Relaxed structures: I4/mcm Hf2Si(101) on R-3m RbSmS2(10-11)

5 cells of Hf2Si(101) on 4 of RbSmS2(10-11), with [10-1] along [01-1-1]; the film is strained by −1.8% and −4.3% in the plane and +1.5% along its normal. The learned potential PET-MAD placed the film on the substrate, for up to three pairs of terminations. DFT then relaxed up to 6 Å on each side of the interface, with the rest of the substrate held and the rest of the film rigid, and the same atoms of each slab alone.

The interface (60 Hf, 24 Rb, 48 S, 30 Si and 24 Sm atoms), relaxed in r2SCAN+rVV10:
186
Lattice="-2.0691 7.7253 0 -14.484 -7.7253 0 0 0 46.08" pbc="T T F"
Rb -12.442 -2.859 6.534
Rb -6.235 4.866 6.534
S -14.449 -0.591 7.524
S -6.173 -0.591 7.524
S -10.383 -0.643 7.553
S -2.106 -0.643 7.553
Sm -14.499 -7.07 8.599
Sm -8.291 0.655 8.599
Sm -12.404 0.727 8.651
Sm -4.128 0.727 8.651
S -12.433 -5.227 9.326
S -6.226 2.498 9.326
S -10.327 2.425 9.389
S -2.051 2.425 9.389
Rb -14.544 -2.782 10.026
Rb -10.284 -2.797 10.045
Rb -6.268 -2.782 10.026
Rb -4.076 4.928 10.045
S -12.427 -0.266 11.082
S -8.264 -0.265 11.067
S -4.15 -0.266 11.082
S -2.057 7.461 11.067
Sm -12.417 -6.293 11.918
Sm -10.341 1.41 11.933
Sm -6.21 1.433 11.918
Sm -2.065 1.41 11.933
S -14.484 -4.684 12.806
S -10.346 -4.684 12.806
S -8.277 3.041 12.806
S -4.138 3.041 12.806
Rb -12.415 -2.217 13.629
Rb -8.277 -2.217 13.629
Rb -6.207 5.508 13.629
Rb -2.069 5.508 13.629
S -14.484 0.251 14.452
S -10.346 0.251 14.452
S -6.207 0.251 14.452
S -2.069 0.251 14.452
Sm -14.484 -5.802 15.399
Sm -12.415 1.923 15.399
Sm -8.277 1.923 15.399
Sm -4.138 1.923 15.399
S -12.415 -4.13 16.346
S -8.277 -4.13 16.346
S -6.207 3.595 16.346
S -2.069 3.595 16.346
Rb -14.484 -1.663 17.169
Rb -10.346 -1.663 17.169
Rb -6.207 -1.663 17.169
Rb -4.138 6.063 17.169
S -14.484 -6.921 17.992
S -12.415 0.805 17.992
S -8.277 0.805 17.992
S -4.138 0.805 17.992
Sm -12.415 -5.248 18.94
Sm -10.346 2.477 18.94
Sm -6.207 2.477 18.94
Sm -2.069 2.477 18.94
S -14.484 -3.576 19.887
S -10.346 -3.576 19.887
S -8.277 4.15 19.887
S -4.138 4.15 19.887
Rb -12.415 -1.108 20.71
Rb -8.277 -1.108 20.71
Rb -4.138 -1.108 20.71
Rb -2.069 6.617 20.71
S -12.415 -6.366 21.533
S -10.346 1.359 21.533
S -6.207 1.359 21.533
S -2.069 1.359 21.533
Sm -8.244 2.971 22.446
Sm -4.081 3.043 22.418
Sm -14.54 -4.658 22.524
Sm -10.4 -4.669 22.459
S -2.085 4.678 23.397
S -8.274 -3.219 23.548
S -6.209 4.627 23.463
S -12.389 -3.065 23.607
Rb -10.114 -0.732 23.807
Rb -6.241 -0.764 24.118
Rb -14.566 -0.386 24.108
Rb -1.905 -0.71 24.289
S -3.974 1.749 24.802
S -8.271 1.53 24.887
S -14.668 -5.921 24.991
Sm -6.125 3.057 25.768
S -10.544 -5.567 25.95
Sm -10.093 3.221 26.079
Sm -2.16 3.464 26.19
Sm -12.963 -4.329 26.257
S -14.792 -2.276 26.372
Rb -11.772 -0.805 26.485
Rb -4.244 -0.519 26.702
S -7.993 4.474 27.044
S -4.342 4.972 27.051
S -9.191 -2.452 27.931
Hf -10.396 -5.054 28.698
Hf -14.587 -2.076 28.797
Hf -8.21 -0.269 28.81
Hf -1.935 1.174 28.915
Hf -6.217 4.246 28.878
Si -16.025 0.198 29.04
Si -9.941 1.763 28.975
Si -12.076 -2.919 29.092
Si -3.641 3.175 29.143
Si -5.761 -1.245 29.299
Hf -7.335 -3.374 29.387
Hf -3.322 5.874 29.386
Hf -13.707 -4.962 29.615
Hf -5.403 1.289 29.607
Hf -11.605 -0.293 29.675
Hf -9.838 -2.392 30.707
Hf -3.579 -0.829 30.821
Hf -13.952 0.699 30.785
Hf -7.773 2.249 30.811
Hf -1.573 3.802 30.813
Si -11.567 -4.391 31.156
Si -5.385 -2.83 31.203
Si -15.73 -1.298 31.167
Si -9.498 0.232 31.191
Si -3.29 1.791 31.212
Hf -13.203 -2.269 31.545
Hf -0.763 0.836 31.548
Hf -11.121 2.385 31.473
Hf -4.893 3.943 31.505
Hf -6.996 -0.684 31.595
Hf -13.678 -4.94 32.884
Hf -7.495 -3.404 32.861
Hf -11.624 -0.296 32.857
Hf -5.4 1.254 32.891
Hf -3.34 5.878 32.875
Si -11.152 -5.888 33.202
Si -15.308 -2.801 33.221
Si -9.114 -1.261 33.205
Si -2.879 0.291 33.244
Si -7.026 3.385 33.216
Hf -10.83 -3.282 33.602
Hf -4.614 -1.723 33.612
Hf -14.965 -0.184 33.602
Hf -8.761 1.362 33.607
Hf -2.555 2.912 33.626
Hf -13.162 -2.29 34.892
Hf -6.954 -0.745 34.892
Hf -0.747 0.8 34.892
Hf -11.092 2.345 34.892
Hf -4.885 3.89 34.892
Si -14.916 -4.298 35.296
Si -8.708 -2.753 35.296
Si -2.501 -1.208 35.296
Si -12.847 0.337 35.296
Si -6.639 1.882 35.296
Hf -12.383 -5.248 35.648
Hf -10.314 -0.613 35.648
Hf -4.107 0.932 35.648
Hf -8.245 4.022 35.648
Hf -2.038 5.567 35.648
Hf -10.815 -3.3 36.992
Hf -4.607 -1.754 36.992
Hf -14.953 -0.209 36.992
Hf -8.746 1.336 36.992
Hf -2.538 2.881 36.992
Si -14.501 -5.793 37.301
Si -8.294 -4.248 37.301
Si -12.432 -1.158 37.301
Si -6.225 0.387 37.301
Si -4.156 5.022 37.301
Hf -14.173 -3.164 37.748
Hf -7.965 -1.619 37.748
Hf -1.758 -0.074 37.748
Hf -12.103 1.471 37.748
Hf -5.896 3.017 37.748
Hf -12.403 -5.228 38.935
Hf -10.334 -0.593 38.935
Hf -4.127 0.952 38.935
Hf -8.265 4.043 38.935
Hf -2.058 5.588 38.935
Si -14.069 -7.294 39.543
Si -11.999 -2.659 39.543
Si -5.792 -1.114 39.543
Si -9.93 1.976 39.543
Si -3.723 3.522 39.543
Hf -9.522 -3.637 39.646
Hf -13.66 -0.547 39.646
Hf -7.453 0.998 39.646
Hf -1.245 2.543 39.646
Hf -5.384 5.633 39.646

The strained slab of I4/mcm Hf2Si(101) alone (60 Hf and 30 Si atoms), relaxed in r2SCAN+rVV10:
90
Lattice="-2.0691 7.7253 0 -14.484 -7.7253 0 0 0 24" pbc="T T F"
Hf -10.372 -5.09 6.624
Hf -14.511 -2.001 6.623
Hf -8.303 -0.456 6.624
Hf -2.095 1.09 6.624
Hf -6.234 4.18 6.624
Si -11.965 -2.909 6.768
Si -5.758 -1.364 6.768
Si -16.103 0.181 6.768
Si -9.896 1.726 6.768
Si -3.689 3.271 6.768
Hf -13.656 -4.956 7.31
Hf -7.449 -3.411 7.31
Hf -11.587 -0.32 7.31
Hf -5.38 1.225 7.31
Hf -3.311 5.86 7.31
Hf -9.825 -2.39 8.509
Hf -3.617 -0.845 8.509
Hf -13.963 0.7 8.509
Hf -7.755 2.245 8.509
Hf -1.548 3.79 8.509
Si -11.578 -4.392 8.942
Si -5.371 -2.847 8.942
Si -15.716 -1.302 8.942
Si -9.509 0.243 8.942
Si -3.302 1.788 8.942
Hf -13.189 -2.252 9.263
Hf -6.981 -0.707 9.263
Hf -0.774 0.838 9.264
Hf -11.12 2.383 9.264
Hf -4.912 3.929 9.264
Hf -13.682 -4.948 10.617
Hf -7.475 -3.402 10.617
Hf -11.614 -0.312 10.617
Hf -5.406 1.233 10.617
Hf -3.337 5.868 10.617
Si -11.161 -5.895 10.954
Si -15.299 -2.805 10.954
Si -9.092 -1.26 10.954
Si -2.884 0.285 10.954
Si -7.022 3.375 10.954
Hf -10.825 -3.282 11.354
Hf -4.618 -1.737 11.354
Hf -14.963 -0.192 11.354
Hf -8.756 1.353 11.354
Hf -2.549 2.898 11.354
Hf -13.157 -2.297 12.633
Hf -6.949 -0.751 12.633
Hf -0.742 0.794 12.633
Hf -11.088 2.339 12.633
Hf -4.88 3.884 12.633
Si -14.911 -4.305 13.037
Si -8.703 -2.76 13.037
Si -2.496 -1.215 13.037
Si -12.842 0.33 13.037
Si -6.634 1.875 13.037
Hf -12.379 -5.255 13.389
Hf -10.31 -0.62 13.389
Hf -4.102 0.925 13.389
Hf -8.241 4.016 13.389
Hf -2.033 5.561 13.389
Hf -10.81 -3.306 14.733
Hf -4.603 -1.761 14.733
Hf -14.948 -0.216 14.733
Hf -8.741 1.329 14.733
Hf -2.534 2.874 14.733
Si -14.496 -5.799 15.042
Si -8.289 -4.254 15.042
Si -12.427 -1.164 15.042
Si -6.22 0.381 15.042
Si -4.151 5.016 15.042
Hf -14.168 -3.17 15.488
Hf -7.96 -1.625 15.488
Hf -1.753 -0.08 15.488
Hf -12.099 1.465 15.488
Hf -5.891 3.01 15.488
Hf -12.399 -5.234 16.676
Hf -10.329 -0.599 16.676
Hf -4.122 0.946 16.676
Hf -8.26 4.036 16.676
Hf -2.053 5.581 16.676
Si -14.064 -7.3 17.284
Si -11.995 -2.665 17.284
Si -5.787 -1.12 17.284
Si -9.925 1.97 17.284
Si -3.718 3.515 17.284
Hf -9.517 -3.644 17.387
Hf -13.655 -0.554 17.387
Hf -7.448 0.991 17.387
Hf -1.24 2.537 17.387
Hf -5.379 5.627 17.387
